Relaxed structures: I4/mcm W5Si3(100) on Pna21 MgSiN2(100)

2 cells of W5Si3(100) on 3 of MgSiN2(100), with [001] along [001]; the film is strained by +1.0% and +0.8% in the plane and −0.4% along its normal. The learned potential PET-MAD placed the film on the substrate, for up to three pairs of terminations. DFT then relaxed up to 6 Å on each side of the interface, with the rest of the substrate held and the rest of the film rigid, and the same atoms of each slab alone.

The interface (42 Mg, 84 N, 78 Si and 60 W atoms), relaxed in r2SCAN+rVV10:
264
Lattice="4.9739 0 0 0 19.3358 0 0 0 46.08" pbc="T T F"
N 0.395 5.487 6.68
Mg 2.405 5.611 6.727
N 0.395 11.932 6.68
Mg 2.405 12.056 6.727
N 0.395 18.377 6.68
Mg 2.405 18.501 6.727
N 0.695 2.598 7.027
N 0.695 9.043 7.027
N 0.695 15.488 7.027
Si 2.312 2.469 7.242
Si 2.312 8.914 7.242
Si 2.312 15.359 7.242
N 3.196 3.856 7.471
Si 4.957 4.114 7.533
N 3.196 10.301 7.471
Si 4.957 10.56 7.533
N 3.196 16.746 7.471
Si 4.957 17.005 7.533
Mg 4.969 0.757 7.578
Mg 4.969 7.202 7.578
Mg 4.969 13.647 7.578
N 2.885 0.972 7.777
N 2.885 7.418 7.777
N 2.885 13.863 7.777
N 0.364 4.202 9.3
N 0.364 10.648 9.3
N 0.364 17.093 9.3
Si 2.409 0.785 9.507
Mg 2.485 4.057 9.477
Si 2.409 7.231 9.507
Mg 2.485 10.502 9.477
Si 2.409 13.676 9.507
Mg 2.485 16.948 9.477
N 0.696 0.611 9.593
N 0.696 7.056 9.593
N 0.696 13.501 9.593
N 3.193 5.838 10.122
N 3.193 12.283 10.122
N 3.193 18.729 10.122
Si 4.924 5.625 10.215
Si 4.924 12.07 10.215
Si 4.924 18.516 10.215
Mg 4.971 2.423 10.279
Mg 4.971 8.868 10.279
Mg 4.971 15.313 10.279
N 2.866 2.216 10.411
N 2.866 8.662 10.411
N 2.866 15.107 10.411
N 0.383 5.444 11.907
N 0.383 11.889 11.907
N 0.383 18.334 11.907
Mg 2.485 5.653 12.039
Mg 2.485 12.099 12.039
Mg 2.485 18.544 12.039
Si 2.422 2.414 12.11
Si 2.422 8.859 12.11
Si 2.422 15.305 12.11
N 0.694 2.606 12.223
N 0.694 9.052 12.223
N 0.694 15.497 12.223
N 3.18 3.839 12.737
N 3.18 10.284 12.737
N 3.18 16.73 12.737
Si 4.909 4.031 12.85
Si 4.909 10.476 12.85
Si 4.909 16.922 12.85
Mg 4.971 0.792 12.921
Mg 4.971 7.237 12.921
Mg 4.971 13.682 12.921
N 2.87 1.001 13.053
N 2.87 7.447 13.053
N 2.87 13.892 13.053
N 0.383 4.224 14.538
N 0.383 10.669 14.538
N 0.383 17.114 14.538
Si 2.422 0.809 14.741
Mg 2.485 4.014 14.669
Si 2.422 7.254 14.741
Mg 2.485 10.46 14.669
Si 2.422 13.699 14.741
Mg 2.485 16.905 14.669
N 0.694 0.616 14.854
N 0.694 7.061 14.854
N 0.694 13.507 14.854
N 3.18 5.829 15.368
N 3.18 12.274 15.368
N 3.18 18.72 15.368
Si 4.909 5.637 15.48
Si 4.909 12.082 15.48
Si 4.909 18.527 15.48
Mg 4.971 2.431 15.552
Mg 4.971 8.876 15.552
Mg 4.971 15.321 15.552
N 2.87 2.221 15.684
N 2.87 8.667 15.684
N 2.87 15.112 15.684
N 0.383 5.444 17.168
N 0.383 11.889 17.168
N 0.383 18.334 17.168
Mg 2.485 5.653 17.3
Mg 2.485 12.099 17.3
Mg 2.485 18.544 17.3
Si 2.422 2.414 17.371
Si 2.422 8.859 17.371
Si 2.422 15.305 17.371
N 0.694 2.606 17.484
N 0.694 9.052 17.484
N 0.694 15.497 17.484
N 3.18 3.839 17.998
N 3.18 10.284 17.998
N 3.18 16.73 17.998
Si 4.909 4.031 18.111
Si 4.909 10.476 18.111
Si 4.909 16.922 18.111
Mg 4.971 0.792 18.182
Mg 4.971 7.237 18.182
Mg 4.971 13.682 18.182
N 2.87 1.001 18.314
N 2.87 7.447 18.314
N 2.87 13.892 18.314
N 0.375 4.237 19.823
N 0.378 10.677 19.792
N 0.384 17.093 19.804
Mg 2.473 10.457 19.93
Mg 2.49 16.873 19.934
Si 2.417 0.805 19.983
Mg 2.496 4.07 19.954
Si 2.433 7.279 20.02
Si 2.423 13.686 20.003
N 0.683 0.619 20.123
N 0.703 7.072 20.126
N 0.695 13.514 20.078
N 3.193 5.868 20.648
N 3.175 12.273 20.634
N 3.18 18.702 20.61
Si 4.905 12.093 20.701
Si 4.9 18.528 20.684
Mg 4.953 2.463 20.839
Si 4.91 5.669 20.785
Mg 0.001 15.265 20.786
N 2.833 2.228 20.862
N 2.858 8.712 20.935
Mg 4.967 8.868 20.851
N 2.868 15.084 20.99
N 0.415 11.968 22.365
N 0.447 18.295 22.382
N 0.422 5.479 22.498
Si 2.482 2.427 22.56
Mg 2.49 12.122 22.6
Mg 2.507 18.478 22.562
Mg 2.497 5.709 22.657
Si 2.445 8.769 22.669
Si 2.485 15.26 22.717
N 0.721 9.094 22.774
N 0.748 15.476 22.79
N 0.757 2.558 22.871
N 3.235 3.86 22.987
Si 4.852 16.863 23.072
N 3.228 16.724 23.216
N 2.963 0.936 23.343
Si 4.866 4.045 23.326
N 3.233 10.266 23.253
Si 0.012 10.56 23.33
Mg 0.087 0.692 23.373
Mg 4.954 7.314 23.631
N 2.914 7.431 23.56
Mg 0.026 13.725 23.558
N 2.927 13.89 23.662
W 3.041 10.664 25.235
W 2.982 1.068 25.293
W 0.63 2.544 25.383
Si 2.856 13.251 25.396
W 0.543 11.905 25.551
Si 0.477 0.034 26.074
Si 3.106 3.416 26.072
Si 0.603 9.482 26.143
W 0.581 14.009 27.038
W 0.584 4.374 27.081
W 3.068 8.731 27.065
W 3.036 18.48 27.071
Si 1.806 16.228 27.407
Si 4.283 16.219 27.414
Si 1.819 6.566 27.49
Si 4.306 6.563 27.475
W 1.797 1.729 27.801
W 4.292 1.735 27.794
W 1.815 11.344 27.813
W 4.283 11.35 27.787
W 3.048 14.033 28.314
W 3.063 4.421 28.409
W 0.558 18.357 28.398
W 0.564 8.688 28.492
Si 0.551 13.034 29.333
Si 3.05 0.065 29.36
Si 0.569 3.364 29.365
Si 3.056 9.727 29.363
W 0.562 5.869 29.813
W 3.054 7.231 29.811
W 0.561 15.548 29.758
W 3.051 16.875 29.771
W 3.054 2.472 30.348
W 3.047 12.149 30.336
W 0.559 0.947 30.35
W 0.558 10.638 30.371
Si 3.045 14.594 30.837
Si 3.05 4.93 30.88
Si 0.562 8.164 30.91
Si 0.566 17.823 30.869
W 0.562 3.863 31.758
W 3.048 9.223 31.764
W 0.562 13.531 31.758
W 3.048 18.891 31.764
Si 1.805 1.71 32.48
Si 4.292 1.71 32.479
W 1.804 6.54 32.479
W 4.293 6.544 32.477
Si 1.805 11.378 32.48
Si 4.292 11.378 32.479
W 1.804 16.208 32.479
W 4.293 16.212 32.477
W 3.052 3.866 33.199
W 0.559 9.22 33.193
W 3.052 13.534 33.199
W 0.559 18.888 33.193
Si 0.562 4.918 34.08
Si 3.047 8.165 34.079
Si 0.562 14.586 34.08
Si 3.047 17.833 34.079
W 3.049 0.961 34.595
W 0.563 2.457 34.599
W 3.049 10.629 34.595
W 0.563 12.125 34.599
W 3.051 5.874 35.184
W 0.559 7.211 35.18
W 3.051 15.541 35.184
W 0.559 16.879 35.18
Si 0.561 0.06 35.589
Si 3.055 3.355 35.592
Si 0.561 9.728 35.589
Si 3.055 13.023 35.592
W 0.562 4.406 36.541
W 3.048 8.683 36.535
W 0.562 14.074 36.541
W 3.048 18.351 36.535
W 1.808 1.707 37.171
W 4.294 1.704 37.176
W 1.808 11.375 37.171
W 4.294 11.373 37.176
Si 1.804 6.545 37.524
Si 4.291 6.544 37.526
Si 1.804 16.212 37.524
Si 4.291 16.212 37.526
W 3.049 4.312 37.887
W 0.565 8.774 37.887
W 3.049 13.98 37.887
W 0.565 18.442 37.887
Si 0.569 3.508 38.91
Si 3.048 9.567 38.91
Si 0.569 13.176 38.91
Si 3.048 19.235 38.91
W 0.564 1.082 39.543
W 3.05 2.332 39.543
W 0.564 10.749 39.543
W 3.05 12 39.543

The strained slab of I4/mcm W5Si3(100) alone (36 Si and 60 W atoms), relaxed in r2SCAN+rVV10:
96
Lattice="4.9739 0 0 0 19.3358 0 0 0 28" pbc="T T F"
W 3.014 1.016 6.965
W 0.528 2.421 6.965
W 3.014 10.683 6.965
W 0.528 12.089 6.965
Si 3.014 3.481 7.466
Si 0.527 9.623 7.466
Si 3.015 13.149 7.466
Si 0.527 19.291 7.466
W 0.527 4.344 8.607
W 3.014 8.761 8.608
W 0.527 14.012 8.607
W 3.014 18.429 8.608
Si 1.771 6.553 8.967
Si 4.258 6.553 8.967
Si 1.771 16.221 8.967
Si 4.258 16.221 8.967
W 1.771 1.718 9.268
W 4.257 1.718 9.268
W 1.771 11.386 9.268
W 4.257 11.386 9.268
W 3.014 4.391 9.922
W 0.527 8.715 9.923
W 3.014 14.058 9.922
W 0.527 18.383 9.923
Si 3.014 0.076 10.876
Si 0.527 3.361 10.874
Si 3.014 9.744 10.876
Si 0.527 13.029 10.874
W 0.527 5.893 11.32
W 3.014 7.213 11.321
W 0.527 15.56 11.32
W 3.014 16.881 11.321
W 0.527 0.964 11.868
W 3.014 2.474 11.867
W 0.527 10.632 11.868
W 3.014 12.142 11.867
Si 3.014 4.932 12.397
Si 0.53 8.173 12.395
Si 3.014 14.6 12.397
Si 0.53 17.841 12.395
W 0.527 3.874 13.28
W 3.014 9.233 13.286
W 0.527 13.542 13.28
W 3.014 18.901 13.286
Si 1.771 1.721 14.001
Si 4.257 1.72 14.001
W 1.77 6.551 14.001
W 4.259 6.554 13.999
Si 1.771 11.389 14.001
Si 4.257 11.389 14.001
W 1.77 16.219 14.001
W 4.259 16.222 13.999
W 3.018 3.877 14.72
W 0.524 9.231 14.715
W 3.018 13.545 14.72
W 0.524 18.898 14.715
Si 0.528 4.929 15.602
Si 3.012 8.175 15.601
Si 0.528 14.597 15.602
Si 3.012 17.843 15.601
W 3.015 0.972 16.117
W 0.528 2.468 16.121
W 3.015 10.64 16.117
W 0.528 12.136 16.121
W 3.016 5.884 16.705
W 0.525 7.222 16.702
W 3.016 15.552 16.705
W 0.525 16.89 16.702
Si 0.527 0.071 17.111
Si 3.021 3.366 17.114
Si 0.527 9.738 17.111
Si 3.021 13.034 17.114
W 0.528 4.417 18.063
W 3.014 8.693 18.057
W 0.528 14.085 18.063
W 3.014 18.361 18.057
W 1.773 1.718 18.693
W 4.259 1.715 18.698
W 1.773 11.385 18.693
W 4.259 11.383 18.698
Si 1.769 6.555 19.046
Si 4.257 6.555 19.048
Si 1.769 16.223 19.046
Si 4.257 16.223 19.048
W 3.014 4.323 19.409
W 0.53 8.785 19.409
W 3.014 13.991 19.409
W 0.53 18.453 19.409
Si 0.534 3.519 20.432
Si 3.014 9.578 20.432
Si 0.534 13.187 20.432
Si 3.014 19.246 20.432
W 0.53 1.092 21.065
W 3.016 2.342 21.065
W 0.53 10.76 21.065
W 3.016 12.01 21.065
